Relaxed point defects in SiGaSe (R-3m)

Each is one defect in a periodic cell, named by the atoms that it adds and removes. Nearby atoms may have rearranged, and its site needn't be the most stable one. Unless it was free, the lattice is the bulk crystal's, which may come from another functional.

One Se vacancy (Ga20Se19Si20), relaxed in r2SCAN+rVV10:
59
Lattice="9.503 -3.2919 0 -3.8012 2.1946 -11.1064 -3.8012 15.3623 -11.1064" pbc="T T T"
Se 0.028 13.18 -20.577
Se -5.646 16.471 -20.566
Ga 1.972 12.028 -19.461
Ga -3.487 15.749 -19.473
Ga -1.912 12.098 -19.448
Si -0.01 8.765 -17.072
Si -5.691 12.088 -17.077
Si -1.898 12.074 -17.059
Si 1.899 12.062 -17.071
Si -3.794 15.408 -17.084
Si 1.907 7.692 -16.288
Si -3.803 10.975 -16.277
Si -0.002 10.964 -16.282
Si 3.821 10.993 -16.296
Si -1.944 14.263 -16.248
Ga -0.015 4.396 -13.861
Ga 3.796 4.39 -13.863
Ga -1.91 7.669 -13.896
Ga 1.902 7.686 -13.894
Ga -3.807 10.973 -13.884
Ga 0 10.972 -13.889
Ga 3.803 10.985 -13.895
Ga -1.916 14.273 -13.859
Se -0.001 6.596 -12.754
Se -1.9 9.873 -12.77
Se 1.903 9.88 -12.766
Se -0.007 13.167 -12.751
Se 1.887 3.281 -12.746
Se -3.807 6.61 -12.713
Se 3.793 6.59 -12.748
Se -3.816 13.169 -12.747
Se 5.67 1.108 -9.473
Se -0.002 4.344 -9.466
Se 5.691 7.641 -9.477
Se -1.897 7.707 -9.459
Se 1.888 7.689 -9.467
Se 3.666 4.233 -9.408
Se 0.095 11.167 -9.416
Ga 1.707 2.849 -8.365
Ga 3.75 6.5 -8.359
Ga -1.832 9.954 -8.366
Ga -1.896 3.287 -8.345
Ga 5.667 3.326 -8.339
Ga -0.005 6.558 -8.347
Ga 4.023 -0.129 -8.223
Si 1.86 3.266 -5.974
Si -0.009 6.581 -5.956
Si 3.761 0.024 -5.868
Si -1.899 3.296 -5.945
Si 5.7 3.295 -5.949
Si 5.697 -1.101 -5.182
Si 1.888 5.464 -5.19
Si -0.017 2.2 -5.091
Si 3.779 2.235 -5.145
Si 7.594 2.196 -5.15
Ga 5.68 -1.096 -2.781
Ga -0.033 2.218 -2.716
Se 7.559 -2.194 -1.625
Se 1.886 1.104 -1.624
